Relaxed structures: CoGaGe

In CoGaGe, a fraction x of the Co atoms was replaced by Ni. Every composition used one cell of 12 atoms with 4 of these sites, and the atoms and the lattice relaxed.

CoGaGe (P4/nmm), spin-polarized, relaxed in HSE06 (doubtful):
{"group": "P4/nmm", "origin": 2, "cell": {"a": 3.985, "c": 5.415}, "sites": [["Co", "2a", 0.25, 0.75, 0], ["Ga", "2c", 0.25, 0.25, 0.7219], ["Ge", "2c", 0.25, 0.25, 0.26]]}

Co3NiGa4Ge4 (I-42m), spin-polarized, not the ground state, relaxed in PBEsol:
{"group": "I-42m", "cell": {"a": 5.557, "c": 10.912}, "sites": [["Co", "2b", 0, 0, 0.5], ["Co", "4c", 0, 0.5, 0], ["Ga", "8i", 0.2494, 0.2494, 0.3595], ["Ge", "8i", 0.2478, 0.2478, 0.6329], ["Ni", "2a", 0, 0, 0]]}

Co3NiGa4Ge4 (I-42m), spin-polarized, not the ground state, relaxed in HSE06:
{"group": "I-42m", "cell": {"a": 5.623, "c": 10.953}, "sites": [["Co", "2b", 0, 0, 0.5], ["Co", "4c", 0, 0.5, 0], ["Ga", "8i", 0.2472, 0.2472, 0.3598], ["Ge", "8i", 0.2455, 0.2455, 0.6327], ["Ni", "2a", 0, 0, 0]]}

CoNiGa2Ge2 (P-4m2), relaxed in r2SCAN:
{"group": "P-4m2", "cell": {"a": 3.96, "c": 5.448}, "sites": [["Co", "1b", 0.5, 0.5, 0], ["Ga", "2g", 0, 0.5, 0.28], ["Ge", "2g", 0, 0.5, 0.7343], ["Ni", "1a", 0, 0, 0]]}

CoNiGa2Ge2 (P-4m2), relaxed in PBEsol:
{"group": "P-4m2", "cell": {"a": 3.941, "c": 5.452}, "sites": [["Co", "1b", 0.5, 0.5, 0], ["Ga", "2g", 0, 0.5, 0.2808], ["Ge", "2g", 0, 0.5, 0.7338], ["Ni", "1a", 0, 0, 0]]}

CoNiGa2Ge2 (P-4m2), relaxed in HSE06:
{"group": "P-4m2", "cell": {"a": 3.954, "c": 5.452}, "sites": [["Co", "1b", 0.5, 0.5, 0], ["Ga", "2g", 0, 0.5, 0.2808], ["Ge", "2g", 0, 0.5, 0.7363], ["Ni", "1a", 0, 0, 0]]}

CoNi3Ga4Ge4 (I-42m), relaxed in PBEsol:
{"group": "I-42m", "cell": {"a": 5.598, "c": 10.896}, "sites": [["Co", "2a", 0, 0, 0], ["Ga", "8i", 0.2497, 0.2497, 0.1398], ["Ge", "8i", 0.2473, 0.2473, 0.8668], ["Ni", "2b", 0, 0, 0.5], ["Ni", "4c", 0, 0.5, 0]]}

CoNi3Ga4Ge4 (I-42m), relaxed in HSE06:
{"group": "I-42m", "cell": {"a": 5.624, "c": 10.887}, "sites": [["Co", "2a", 0, 0, 0], ["Ga", "8i", 0.2497, 0.2497, 0.1398], ["Ge", "8i", 0.246, 0.246, 0.868], ["Ni", "2b", 0, 0, 0.5], ["Ni", "4c", 0, 0.5, 0]]}

NiGaGe (P4/nmm), relaxed in HSE06:
{"group": "P4/nmm", "origin": 2, "cell": {"a": 3.994, "c": 5.437}, "sites": [["Ga", "2c", 0.25, 0.25, 0.7215], ["Ge", "2c", 0.25, 0.25, 0.265], ["Ni", "2a", 0.25, 0.75, 0]]}
